Relaxed point defects in Cu2LiAsS4 (I-42m)

Each is one defect in a periodic cell, named by the atoms that it adds and removes. Nearby atoms may have rearranged, and its site needn't be the most stable one. Unless it was free, the lattice is the bulk crystal's, which may come from another functional.

Li in place of one As atom (As5Cu12Li7S24, charge -4), relaxed in r2SCAN:
48
Lattice="2.7249 -8.1748 -5.0647 2.7249 8.1748 -5.0647 8.1748 -2.7249 5.0647" pbc="T T T"
Li 5.443 -0.008 -9.902
Cu 5.339 -2.714 -7.598
S 6.679 -4.162 -6.39
S 4.085 -1.347 -6.402
S 9.654 -1.223 -6.44
S 6.838 1.356 -6.378
S 4.206 4.17 -6.393
As 5.436 -5.401 -5.077
Li 2.766 -2.648 -5.079
Li 8.123 -2.643 -5.094
Li 5.444 0.011 -5.065
Li 2.784 2.675 -5.053
Li 8.12 2.655 -5.014
S 6.767 -6.72 -3.872
S 9.568 -4.15 -3.843
S 4.205 -4.148 -3.756
S 6.795 -1.372 -3.759
S 9.644 1.245 -3.697
S 4.07 1.343 -3.749
S 6.708 4.182 -3.711
S 12.146 -1.238 -3.641
S 4.202 6.684 -3.645
Cu 8.16 -5.436 -2.57
Cu 8.137 -0.112 -2.55
Cu 5.37 2.673 -2.555
Cu 5.425 -8.106 -2.543
Cu 2.801 -5.5 -2.51
Cu 10.931 -2.798 -2.546
Cu 5.561 -2.736 -2.526
Cu 2.742 0.082 -2.507
Cu 10.902 2.725 -2.491
S 6.936 1.467 -1.476
S 3.996 -1.487 -1.405
S 9.466 -6.851 -1.304
S 9.476 -1.51 -1.293
S 6.888 -4.076 -1.226
S 1.375 1.444 -1.211
S 9.474 4.021 -1.243
Li 5.47 0.002 -0.206
As 8.184 -8.164 0.013
As 2.734 -2.713 0.006
As 8.196 -2.745 -0.008
As 8.129 2.703 -0.022
S 9.439 1.407 1.234
S 6.889 -1.437 1.27
S 9.424 -3.959 1.388
Cu 5.466 -2.725 2.541
Cu 8.17 0.008 2.537

Li in place of one As atom (As5Cu12Li7S24, charge -3, atomic moments summing to 0.8 μB), relaxed in r2SCAN:
48
Lattice="2.7249 -8.1748 -5.0647 2.7249 8.1748 -5.0647 8.1748 -2.7249 5.0647" pbc="T T T"
Li 5.448 0.002 -9.913
Cu 5.344 -2.717 -7.607
S 6.68 -4.152 -6.396
S 4.069 -1.368 -6.41
S 9.639 -1.219 -6.432
S 6.837 1.361 -6.387
S 4.205 4.154 -6.392
Li 5.448 -0.001 -5.154
As 5.438 -5.409 -5.075
Li 2.747 -2.658 -5.075
Li 8.107 -2.621 -5.094
As 10.902 0.008 -5.05
Li 2.803 2.658 -5.052
As 5.445 5.448 -5.05
Li 8.117 2.658 -5.017
S 6.779 -6.719 -3.88
S 9.564 -4.155 -3.84
S 4.217 -4.14 -3.771
S 6.761 -1.335 -3.73
S 9.639 1.244 -3.703
S 4.109 1.305 -3.728
S 6.702 4.181 -3.714
S 4.209 6.695 -3.65
S 12.148 -1.227 -3.648
Cu 5.435 -8.085 -2.555
Cu 8.16 -5.439 -2.562
Cu 2.819 -5.481 -2.524
Cu 10.926 -2.798 -2.548
Cu 5.575 -2.729 -2.511
Cu 8.134 -0.124 -2.531
Cu 2.759 0.089 -2.486
Cu 5.354 2.664 -2.535
Cu 10.907 2.714 -2.49
Cu 8.182 5.454 -2.519
S 6.956 1.487 -1.451
S 3.982 -1.512 -1.389
S 9.455 -6.864 -1.297
S 9.484 -1.511 -1.291
S 9.48 4.028 -1.252
S 6.888 -4.079 -1.227
S 1.383 1.447 -1.229
Li 5.473 -0.005 -0.206
As 8.188 -2.749 0.001
As 8.147 2.726 -0.018
S 9.431 1.408 1.231
S 6.886 -1.44 1.27
S 9.422 -3.957 1.387
Cu 8.159 0.009 2.54

Cu in place of one S atom (As6Cu13Li6S23, charge -1), relaxed in r2SCAN:
48
Lattice="2.7249 -8.1748 -5.0647 2.7249 8.1748 -5.0647 8.1748 -2.7249 5.0647" pbc="T T T"
S 6.638 -1.149 -8.676
Cu 5.393 -2.6 -7.434
Cu 6.03 0.521 -7.295
S 6.775 -4.107 -6.396
S 9.539 -1.292 -6.436
S 4.142 4.097 -6.413
S 4.047 -1.428 -6.001
As 5.504 -5.408 -5.114
As 5.495 0.015 -5.055
Li 8.184 -2.691 -4.999
As 10.827 -0.04 -5.004
As 5.4 5.391 -5.006
Li 2.758 2.73 -4.938
S 9.443 1.381 -3.894
S 6.813 4.027 -3.895
S 6.837 -6.631 -3.764
S 9.727 -4.084 -3.703
S 6.759 -1.227 -3.689
S 4.228 1.249 -3.681
S 4.311 -4.183 -3.631
S 12.519 -1.587 -3.564
Cu 5.738 -8.29 -2.894
Cu 2.616 -5.232 -2.805
Cu 10.831 2.623 -2.56
Cu 8.09 5.418 -2.582
Cu 8.275 -5.377 -2.526
Cu 5.503 -2.648 -2.487
Cu 2.77 -0.052 -2.51
Cu 8.217 0.059 -2.486
Cu 5.506 2.75 -2.519
Cu 11.03 -2.739 -2.294
S 1.52 1.536 -1.403
S 9.39 -6.899 -1.261
S 7.01 -3.904 -1.344
S 3.972 -1.52 -1.276
S 9.514 -1.401 -1.262
S 9.418 3.978 -1.349
S 6.923 1.485 -1.245
Li 5.487 -5.397 -0.311
As 8.213 -2.664 0.045
Li 5.463 -0.025 -0.038
As 8.191 2.777 0.039
Li 10.752 -5.581 0.261
S 6.895 -1.432 1.343
S 9.374 -3.953 1.428
S 9.455 1.54 1.367
Cu 8.128 0.062 2.554
Li 8.206 -2.686 4.833

Cu in place of one S atom (As6Cu13Li6S23, charge -3), loosely relaxed in r2SCAN:
48
Lattice="2.7249 -8.1748 -5.0647 2.7249 8.1748 -5.0647 8.1748 -2.7249 5.0647" pbc="T T T"
Cu 5.41 -2.605 -7.442
Cu 5.981 0.235 -7.388
S 9.523 -1.303 -6.373
S 6.773 -4.121 -6.301
S 4.026 -1.419 -6.049
As 5.397 5.257 -5.151
As 5.515 -0.013 -5.094
As 5.453 -5.393 -5.02
Li 8.185 -2.669 -4.941
As 10.672 0.079 -4.914
Li 2.566 -2.858 -4.737
Li 2.731 2.729 -4.72
S 9.059 1.571 -4.312
S 12.8 -1.769 -3.876
S 6.745 4.108 -3.789
S 4.175 6.678 -3.757
S 4.223 1.179 -3.662
S 6.776 -6.582 -3.627
S 9.717 -4.066 -3.65
S 6.716 -1.246 -3.645
S 4.216 -4.165 -3.404
Cu 5.757 -8.355 -2.894
Cu 2.484 -5.331 -2.897
Cu 10.519 2.526 -2.819
Cu 8.233 0.155 -2.686
Cu 11.156 -2.672 -2.572
Cu 2.749 -0.171 -2.486
Cu 5.459 2.706 -2.485
Cu 8.12 5.411 -2.462
Cu 8.269 -5.333 -2.425
Cu 5.437 -2.564 -2.312
S 10.115 -0.801 -1.75
S 11.589 0.784 -1.783
S 1.597 1.544 -1.448
S 9.407 3.889 -1.353
S 7.071 -3.785 -1.276
S 9.363 -6.886 -1.209
S 6.918 1.434 -1.214
S 4.03 -1.377 -1.048
Li 5.194 -5.064 -0.628
Li 0.324 -0.246 -0.391
As 8.371 -2.568 0.104
As 8.168 2.761 0.069
Li 5.541 0.041 0.212
S 6.89 -1.505 1.448
S 9.383 1.517 1.45
S 9.291 -4.091 1.559
Cu 8.074 -0.021 2.672

Cu in place of one S atom (As6Cu13Li6S23, charge -2, atomic moments summing to 0.8 μB), relaxed in r2SCAN:
48
Lattice="2.7249 -8.1748 -5.0647 2.7249 8.1748 -5.0647 8.1748 -2.7249 5.0647" pbc="T T T"
S 6.65 -1.13 -8.562
Cu 5.363 -2.61 -7.402
Cu 6.056 0.573 -7.267
S 9.541 -1.307 -6.48
S 4.11 4.077 -6.465
S 6.765 -4.129 -6.426
S 4.018 -1.44 -5.967
As 5.511 -5.421 -5.113
Li 8.174 -2.68 -5.06
As 5.48 0.028 -5.074
As 10.83 -0.056 -5.027
Li 2.772 2.734 -4.972
As 5.383 5.364 -4.992
Li 2.564 -2.876 -4.766
S 9.423 1.385 -3.936
S 6.857 3.981 -3.916
S 6.871 -6.631 -3.774
S 9.723 -4.065 -3.735
S 6.755 -1.232 -3.721
S 4.207 1.249 -3.679
S 4.329 -4.18 -3.624
S 12.499 -1.563 -3.466
Cu 5.763 -8.26 -2.908
Cu 2.639 -5.21 -2.81
Cu 10.813 2.625 -2.596
Cu 8.113 5.395 -2.598
Cu 8.295 -5.36 -2.536
Cu 5.501 -2.629 -2.482
Cu 2.754 -0.056 -2.501
Cu 8.208 0.058 -2.519
Cu 5.521 2.736 -2.538
Cu 10.997 -2.765 -2.268
S 7.015 -3.895 -1.364
S 1.491 1.507 -1.366
S 9.407 -6.869 -1.272
S 3.982 -1.512 -1.271
S 9.504 -1.39 -1.271
S 9.448 3.987 -1.329
S 6.931 1.479 -1.25
Li 5.502 -5.39 -0.335
As 8.207 -2.654 0.04
Li 5.459 -0.036 -0.045
As 8.203 2.78 0.032
S 6.887 -1.426 1.344
S 9.363 -3.947 1.43
S 9.464 1.535 1.363
Cu 8.138 0.055 2.561
Li 8.199 -2.692 4.975

Cu in place of one As atom (As5Cu13Li6S24, charge -4), relaxed in r2SCAN:
48
Lattice="2.7249 -8.1748 -5.0647 2.7249 8.1748 -5.0647 8.1748 -2.7249 5.0647" pbc="T T T"
Li 5.434 -0.001 -9.969
Cu 5.397 -2.702 -7.57
S 6.718 -4.166 -6.404
S 4.137 -1.305 -6.391
S 9.612 -1.239 -6.423
S 6.782 1.322 -6.371
S 4.171 4.156 -6.378
As 5.434 -5.399 -5.087
Li 8.114 -2.651 -5.067
Li 2.761 -2.635 -5.104
Cu 5.494 -0.055 -5.094
As 5.441 5.453 -5.056
Li 2.791 2.647 -4.994
Li 8.098 2.64 -5.014
S 6.756 -6.71 -3.853
S 4.181 -4.141 -3.765
S 9.601 -4.119 -3.812
S 4.159 1.243 -3.778
S 6.756 -1.337 -3.746
S 12.175 -1.228 -3.664
S 9.62 1.264 -3.69
S 6.694 4.174 -3.709
S 4.199 6.721 -3.676
Cu 8.177 -5.421 -2.588
Cu 5.368 2.647 -2.567
Cu 5.444 -8.088 -2.531
Cu 2.793 -5.477 -2.506
Cu 5.56 -2.75 -2.52
Cu 10.977 -2.763 -2.549
Cu 8.136 -0.128 -2.506
Cu 2.758 0.079 -2.501
Cu 10.904 2.74 -2.498
Cu 8.162 5.463 -2.529
S 6.898 1.428 -1.462
S 3.983 -1.496 -1.393
S 9.471 -6.835 -1.326
S 9.502 -1.499 -1.304
S 1.39 1.444 -1.251
S 9.463 4.034 -1.26
S 6.86 -4.103 -1.245
Li 5.446 -0.006 -0.162
As 8.17 -8.143 0.007
As 8.172 -2.741 -0.02
As 8.131 2.697 -0.02
S 6.86 -1.42 1.293
S 9.464 1.438 1.281
S 9.43 -3.962 1.357
Cu 8.171 0.004 2.517

Cu in place of one As atom (As5Cu13Li6S24, charge -2, atomic moments summing to 1.7 μB), loosely relaxed in r2SCAN:
48
Lattice="2.7249 -8.1748 -5.0647 2.7249 8.1748 -5.0647 8.1748 -2.7249 5.0647" pbc="T T T"
Li 5.447 -0.001 -9.99
Cu 5.375 -2.733 -7.604
S 6.696 -4.178 -6.381
S 4.099 -1.359 -6.41
S 9.63 -1.232 -6.409
S 4.198 4.17 -6.381
S 6.763 1.314 -6.309
As 5.442 -5.431 -5.069
Li 2.736 -2.691 -5.083
Li 8.116 -2.642 -5.053
Cu 5.393 -0.059 -5.137
As 10.896 0.002 -5.052
As 5.446 5.462 -5.053
Li 2.796 2.673 -5.033
Li 8.136 2.693 -5.036
S 6.735 -6.729 -3.811
S 9.597 -4.171 -3.808
S 6.722 -1.253 -3.765
S 4.19 1.278 -3.775
S 4.206 -4.172 -3.743
S 12.157 -1.234 -3.678
S 9.646 1.258 -3.723
S 6.702 4.194 -3.725
S 4.193 6.702 -3.667
Cu 8.175 -5.451 -2.558
Cu 5.395 -8.088 -2.511
Cu 2.808 -5.481 -2.487
Cu 10.924 -2.772 -2.53
Cu 5.554 -2.7 -2.548
Cu 8.149 -0.09 -2.544
Cu 2.786 0.082 -2.53
Cu 5.382 2.681 -2.55
Cu 10.915 2.722 -2.503
Cu 8.169 5.459 -2.518
S 3.99 -1.488 -1.38
S 6.934 1.47 -1.423
S 9.448 -6.896 -1.305
S 6.905 -4.028 -1.287
S 9.473 -1.484 -1.295
S 1.423 1.445 -1.276
S 9.466 4.016 -1.275
Li 5.465 0 -0.138
As 8.189 -2.735 -0.006
As 8.15 2.716 -0.025
S 6.895 -1.453 1.28
S 9.429 1.423 1.254
S 9.434 -3.958 1.355
Cu 8.167 0 2.533

Cu in place of one As atom (As5Cu13Li6S24, charge -3, atomic moments summing to 0.9 μB), loosely relaxed in r2SCAN:
48
Lattice="2.7249 -8.1748 -5.0647 2.7249 8.1748 -5.0647 8.1748 -2.7249 5.0647" pbc="T T T"
Li 5.445 0.004 -9.979
Cu 5.377 -2.72 -7.595
S 6.708 -4.168 -6.393
S 4.12 -1.325 -6.406
S 9.61 -1.224 -6.42
S 6.747 1.341 -6.368
S 4.181 4.162 -6.393
As 5.44 -5.411 -5.08
Li 2.756 -2.653 -5.102
Cu 5.473 -0.06 -5.107
As 5.435 5.448 -5.054
Li 8.099 -2.625 -5.043
Li 2.816 2.642 -5.026
Li 8.104 2.65 -5.028
S 6.747 -6.713 -3.838
S 4.205 -4.147 -3.775
S 9.598 -4.137 -3.813
S 4.206 1.248 -3.773
S 6.71 -1.303 -3.707
S 12.163 -1.23 -3.679
S 9.625 1.247 -3.709
S 6.699 4.179 -3.723
S 4.197 6.71 -3.673
Cu 8.175 -5.428 -2.578
Cu 5.407 -8.079 -2.53
Cu 2.79 -5.461 -2.533
Cu 5.551 -2.751 -2.5
Cu 10.959 -2.765 -2.549
Cu 8.129 -0.114 -2.505
Cu 2.79 0.081 -2.52
Cu 5.376 2.665 -2.545
Cu 10.897 2.724 -2.506
Cu 8.158 5.466 -2.522
S 3.984 -1.511 -1.38
S 6.929 1.458 -1.428
S 9.458 -6.859 -1.321
S 9.481 -1.506 -1.287
S 1.423 1.446 -1.276
S 9.462 4.028 -1.27
S 6.896 -4.076 -1.235
Li 5.456 -0.009 -0.156
As 8.17 -8.158 0.004
As 8.186 -2.746 0.004
As 8.145 2.719 -0.018
S 6.885 -1.443 1.287
S 9.451 1.426 1.254
S 9.433 -3.963 1.368
Cu 8.167 0.01 2.528

Cu in place of one As atom (As5Cu13Li6S24, charge -1, atomic moments summing to 0.8 μB), loosely relaxed in r2SCAN:
48
Lattice="2.7249 -8.1748 -5.0647 2.7249 8.1748 -5.0647 8.1748 -2.7249 5.0647" pbc="T T T"
Li 5.451 0.006 -10.01
Cu 5.383 -2.744 -7.615
S 6.701 -4.168 -6.379
S 4.123 -1.345 -6.436
S 9.612 -1.229 -6.404
S 4.197 4.156 -6.386
S 6.732 1.3 -6.328
As 5.444 -5.44 -5.075
Cu 5.387 -0.071 -5.132
As 10.885 0.01 -5.054
Li 8.12 2.685 -5.05
Li 8.11 -2.629 -5.039
Li 2.812 2.654 -5.036
As 5.439 5.444 -5.05
S 6.734 -6.724 -3.807
S 4.214 -4.162 -3.762
S 9.602 -4.178 -3.801
S 6.688 -1.226 -3.728
S 12.156 -1.224 -3.695
S 4.233 1.252 -3.749
S 9.636 1.26 -3.724
S 6.698 4.189 -3.724
S 4.194 6.702 -3.681
Cu 8.175 -5.45 -2.554
Cu 5.391 -8.078 -2.521
Cu 2.821 -5.462 -2.507
Cu 10.927 -2.765 -2.532
Cu 5.552 -2.694 -2.53
Cu 8.141 -0.088 -2.529
Cu 2.808 0.085 -2.519
Cu 5.381 2.679 -2.529
Cu 10.92 2.718 -2.505
Cu 8.158 5.463 -2.515
S 3.98 -1.502 -1.361
S 6.945 1.483 -1.393
S 9.438 -6.904 -1.309
S 6.903 -4.031 -1.291
S 9.474 -1.49 -1.297
S 1.433 1.445 -1.3
S 9.47 4.021 -1.285
Li 5.466 -0.004 -0.123
Li 10.913 -5.411 -0.042
As 8.18 -2.739 0.004
As 8.171 2.733 -0.018
S 9.442 -3.96 1.346
S 6.892 -1.457 1.284
S 9.425 1.416 1.255
Cu 8.159 -0.002 2.538

As in place of one Cu atom (As7Cu11Li6S24, charge +2), loosely relaxed in r2SCAN:
48
Lattice="2.7249 -8.1748 -5.0647 2.7249 8.1748 -5.0647 8.1748 -2.7249 5.0647" pbc="T T T"
Cu 5.465 -2.753 -7.606
S 6.735 -4.188 -6.398
S 9.64 -1.309 -6.414
S 4.258 -1.23 -6.437
S 4.081 4.234 -6.372
S 6.952 1.106 -6.133
As 5.458 -5.456 -5.147
Li 8.179 -2.734 -5.06
As 5.468 -0.08 -4.975
Li 8.265 2.777 -4.866
S 4.2 -3.962 -3.907
S 9.639 -4.176 -3.759
S 12.085 -1.327 -3.826
S 4.152 6.718 -3.778
S 6.65 -6.654 -3.731
S 6.725 -1.343 -3.683
S 4.221 1.242 -3.73
S 9.647 1.198 -3.688
S 6.686 4.2 -3.707
Cu 5.479 -8.224 -2.583
Cu 8.172 -5.417 -2.556
Cu 2.7 0.004 -2.552
As 2.786 -5.422 -2.54
Cu 10.876 -2.754 -2.492
Cu 8.139 -0.041 -2.493
Cu 5.476 2.702 -2.51
Cu 5.444 -2.75 -2.441
S 9.415 -6.928 -1.376
S 1.439 1.472 -1.359
S 6.896 -4.037 -1.272
S 9.436 -1.481 -1.286
S 3.982 -1.438 -1.304
S 6.911 1.444 -1.304
S 9.436 3.977 -1.326
Li 10.799 -5.314 -0.198
As 8.102 -8.129 -0.084
As 2.772 -2.672 0.047
As 8.149 -2.723 0.003
Li 5.432 0.042 0.043
As 8.172 2.721 -0.003
Li 10.848 -0.079 0.088
S 9.437 -3.986 1.289
S 6.9 -1.454 1.296
S 9.441 1.475 1.311
Cu 8.146 -5.427 2.477
Cu 5.482 -2.747 2.508
Cu 8.178 0.005 2.49
Li 8.199 -2.755 4.978

One interstitial Li atom (As12Cu24Li13S48, charge +1), relaxed in r2SCAN:
97
Lattice="8.1748 8.1748 5.0647 8.1748 -8.1748 -5.0647 -5.4499 5.4499 -10.1294" pbc="T T T"
S 1.267 -1.249 -13.883
Cu 2.716 0.012 -12.655
S 3.975 -1.471 -11.455
S 1.458 1.471 -11.437
S 6.919 1.494 -11.444
Li 0.009 0.007 -10.127
Li 5.317 0.003 -10.128
Li 8.174 0.008 -10.13
As -2.714 2.731 -10.133
As 2.717 2.741 -10.134
As 8.174 2.845 -10.128
S 3.999 -3.986 -8.824
S 1.463 -1.456 -8.819
S 6.92 -1.478 -8.813
S 3.98 1.487 -8.804
S 9.429 1.488 -8.811
S 1.453 4.007 -8.82
S 6.893 4.039 -8.792
S -1.469 6.899 -8.819
S 3.999 6.932 -8.816
Cu -0.002 8.191 -7.692
Cu 5.421 -2.72 -7.573
Cu 2.723 0.004 -7.6
Cu 0.004 2.71 -7.615
Cu 10.925 2.73 -7.569
Cu 5.437 2.753 -7.591
Cu -2.736 5.439 -7.598
Cu 2.75 5.462 -7.618
Cu 8.181 5.483 -7.578
Cu 5.46 8.187 -7.599
Cu 8.176 0.009 -7.499
S 6.718 -4.178 -6.377
S 4.174 -1.251 -6.372
S 9.645 -1.278 -6.365
S 1.27 1.271 -6.381
S 6.7 1.29 -6.369
S -1.28 4.154 -6.403
S 4.174 4.201 -6.365
S 9.624 4.182 -6.372
S 1.252 6.7 -6.378
S 6.713 6.737 -6.368
S 4.195 9.656 -6.39
Li 8.185 -8.149 -5.054
As 5.445 -5.439 -5.064
Li 2.722 -2.718 -5.062
Li 8.167 -2.724 -5.053
As 0.002 0.009 -5.073
As 5.445 0.001 -5.059
As 10.901 0.003 -5.055
Li 2.741 2.707 -5.067
Li 13.61 2.712 -5.065
As -0.001 5.344 -5.066
As 10.891 5.446 -5.062
As 5.46 5.456 -5.063
Li 2.857 8.179 -5.062
Li 8.176 2.727 -5.048
S 4.189 -4.172 -3.753
S 9.626 -4.188 -3.751
S 6.72 -1.253 -3.75
S 12.173 -1.263 -3.751
S 1.271 -1.245 -3.753
S -1.259 1.283 -3.763
S 6.72 4.19 -3.751
S 6.714 9.629 -3.757
S 4.178 12.162 -3.758
S 4.195 1.27 -3.746
S 9.64 1.267 -3.747
S 1.284 4.156 -3.726
S 4.197 6.706 -3.734
Cu 10.872 -2.716 -2.551
Cu 13.624 0.033 -2.55
Cu 5.455 -2.715 -2.532
Cu 2.734 0.006 -2.532
Cu 8.179 0.007 -2.528
Cu 0.002 2.712 -2.511
Cu 5.46 2.731 -2.529
Cu 10.905 2.736 -2.535
Cu 2.734 5.44 -2.525
Cu 8.179 5.456 -2.534
Cu 5.461 8.181 -2.527
S 3.994 -1.453 -1.312
S 9.446 -1.449 -1.304
S 1.468 1.455 -1.308
S 6.916 1.467 -1.31
S 12.361 1.474 -1.315
S 3.994 3.983 -1.308
S 9.444 3.998 -1.316
S 6.919 6.916 -1.315
S 3.994 9.427 -1.309
Li 5.452 0.008 -0.014
Li 10.888 0.035 -0.008
As 2.718 2.729 -0.003
As 8.184 2.734 -0.012
Li 5.452 5.463 -0.016
S 6.924 4.016 1.302
Cu 8.187 5.476 2.53
S 6.729 6.76 3.727

One Cu vacancy (As12Cu23Li12S48, charge -1), relaxed in r2SCAN:
95
Lattice="8.1748 8.1748 5.0647 8.1748 -8.1748 -5.0647 -5.4499 5.4499 -10.1294" pbc="T T T"
Li 2.687 -2.65 -15.105
S 1.255 -1.151 -13.817
S 3.874 -1.47 -11.509
S 1.559 1.466 -11.507
S 6.9 1.475 -11.459
As 2.747 -2.736 -10.168
Li 0.067 0.029 -10.219
Li 5.366 -0.032 -10.222
As 2.688 2.736 -10.17
As 8.169 2.717 -10.13
Li 5.449 5.454 -10.112
S 1.469 -1.469 -8.852
S 3.968 1.472 -8.851
S 6.874 -1.451 -8.838
S 9.435 1.45 -8.815
S -3.982 3.993 -8.798
S 1.449 4 -8.82
S 6.916 3.986 -8.813
S -1.449 6.891 -8.83
S 3.98 6.92 -8.806
Cu 5.441 -2.74 -7.595
Cu 2.72 0.004 -7.625
Cu 8.161 -0.016 -7.6
Cu -0.008 2.723 -7.607
Cu 5.428 2.72 -7.619
Cu 10.891 2.729 -7.6
Cu -2.744 5.49 -7.554
Cu 2.715 5.45 -7.596
Cu 8.215 5.469 -7.644
Cu -0.014 8.174 -7.598
Cu 5.455 8.181 -7.595
S 4.179 -1.258 -6.39
S 9.606 -1.285 -6.359
S 1.261 1.263 -6.385
S 6.699 1.263 -6.386
S -1.272 4.187 -6.379
S 4.179 4.185 -6.383
S 9.61 4.168 -6.372
S 1.254 6.714 -6.37
S 6.714 6.7 -6.397
S 4.172 9.63 -6.372
S 6.688 -4.196 -6.348
As 5.446 -0.006 -5.062
As 10.887 -0.01 -5.066
Li 2.712 2.731 -5.064
Li 8.159 2.717 -5.068
Li 13.613 2.72 -5.07
As -0.016 5.451 -5.058
As 5.444 5.457 -5.07
Li 2.717 8.17 -5.061
As 5.436 10.897 -5.058
Li 8.194 -2.802 -4.979
S 4.174 1.264 -3.754
S 9.624 1.26 -3.761
S 6.708 4.19 -3.757
S 12.161 4.172 -3.753
S 6.728 9.619 -3.778
S 9.633 -4.29 -3.689
S 1.263 -1.257 -3.749
S 6.693 -1.276 -3.737
S 12.154 -1.267 -3.749
S -1.269 1.268 -3.747
S 1.245 4.183 -3.74
S 4.174 6.713 -3.748
Cu 10.856 -2.743 -2.572
Cu 8.186 5.457 -2.554
Cu 5.454 -2.765 -2.487
Cu 2.715 0.017 -2.513
Cu 8.168 -0.013 -2.538
Cu 13.618 0 -2.525
Cu -0.016 2.726 -2.498
Cu 5.441 2.726 -2.536
Cu 10.893 2.723 -2.537
Cu 2.711 5.447 -2.525
Cu 5.455 8.176 -2.54
S 3.976 -1.472 -1.314
S 9.453 -1.441 -1.303
S 1.462 1.474 -1.281
S 6.91 1.465 -1.323
S 12.34 1.454 -1.311
S 3.991 3.99 -1.314
S 9.428 3.987 -1.323
S 6.909 6.905 -1.315
S 3.976 9.426 -1.324
Li 5.447 -0.006 -0.017
As 8.166 2.728 0.002
As 13.606 2.696 0.037
As 2.724 2.755 0.038
Li 5.44 5.45 -0.001
Li 10.887 5.46 -0.018
As 8.168 8.177 -0.001
S 6.905 3.996 1.319
S 12.333 4.012 1.298
Cu 8.167 5.464 2.544
S 6.719 6.732 3.78

One Li vacancy (As12Cu24Li11S48, charge -1), relaxed in r2SCAN:
95
Lattice="8.1748 8.1748 5.0647 8.1748 -8.1748 -5.0647 -5.4499 5.4499 -10.1294" pbc="T T T"
S 1.303 -1.296 -13.966
Cu 2.702 -0.025 -12.704
S 1.473 1.448 -11.462
S 3.99 -1.461 -11.45
S 6.902 1.454 -11.44
As 8.19 2.744 -10.154
As 2.726 -2.725 -10.145
Li 0.002 -0.001 -10.147
Li 5.448 -0.007 -10.135
As -2.74 2.742 -10.104
As 2.722 2.718 -10.137
Li -0.007 5.452 -10.124
Li 5.456 5.452 -10.125
S -4.022 4.026 -8.897
S 3.992 -3.987 -8.817
S 1.46 -1.456 -8.823
S 6.909 -1.463 -8.813
S -1.446 1.449 -8.82
S 3.991 1.458 -8.815
S 9.436 1.465 -8.82
S 1.461 3.986 -8.813
S 6.914 3.989 -8.821
S -1.463 6.916 -8.823
S 3.995 6.918 -8.808
Cu 5.449 -2.73 -7.588
Cu 2.724 0 -7.591
Cu 8.176 0.006 -7.599
Cu -0.005 2.723 -7.59
Cu 5.455 2.726 -7.603
Cu 10.927 2.754 -7.637
Cu -2.748 5.423 -7.633
Cu 2.727 5.451 -7.592
Cu 8.21 5.478 -7.637
Cu -0.008 8.179 -7.601
Cu 5.455 8.187 -7.585
S 6.712 -4.186 -6.369
S 4.184 -1.264 -6.373
S 9.639 -1.26 -6.376
S 1.266 1.265 -6.364
S 6.71 1.264 -6.377
S -1.279 4.191 -6.389
S 4.186 4.181 -6.372
S 9.639 4.187 -6.386
S 1.259 6.714 -6.377
S 6.727 6.704 -6.399
S 4.187 9.637 -6.361
Li 2.721 -2.718 -5.051
Li 8.176 -2.729 -5.064
As 5.444 0.003 -5.055
As 10.911 0.006 -5.064
Li -2.72 2.721 -5.061
Li 8.183 2.73 -5.077
As -0.004 5.44 -5.063
As 5.458 5.455 -5.072
Li 2.722 8.18 -5.061
As 5.466 -5.464 -5.042
As 0 -0.001 -5.043
Li 2.725 2.724 -5.047
S 9.642 -4.187 -3.762
S 9.639 1.273 -3.751
S 6.72 4.185 -3.753
S 4.192 6.716 -3.75
S 4.181 -4.175 -3.749
S 1.266 -1.263 -3.734
S 6.714 -1.265 -3.743
S 12.178 -1.247 -3.729
S -1.262 1.266 -3.74
S 4.175 1.257 -3.728
S 1.254 4.172 -3.731
Cu 5.446 -2.726 -2.517
Cu 10.906 -2.728 -2.539
Cu 2.695 0.027 -2.484
Cu 8.178 0.005 -2.53
Cu 13.653 -0.021 -2.486
Cu 0.029 2.698 -2.485
Cu 5.448 2.729 -2.527
Cu 10.911 2.731 -2.521
Cu 2.724 5.449 -2.533
Cu 8.176 5.456 -2.531
Cu 5.456 8.18 -2.524
S 3.988 -1.461 -1.3
S 9.443 -1.462 -1.312
S 6.912 1.465 -1.308
S 12.363 1.464 -1.303
S 4.003 4.007 -1.301
S 9.44 3.994 -1.309
S 6.91 6.908 -1.299
S 3.985 9.454 -1.326
S 1.417 1.419 -1.224
As 2.705 2.705 -0.028
As 8.173 2.735 0.012
Li 5.453 5.455 0.027
S 6.923 4.003 1.341
Cu 8.153 5.481 2.586
S 6.751 6.755 3.841
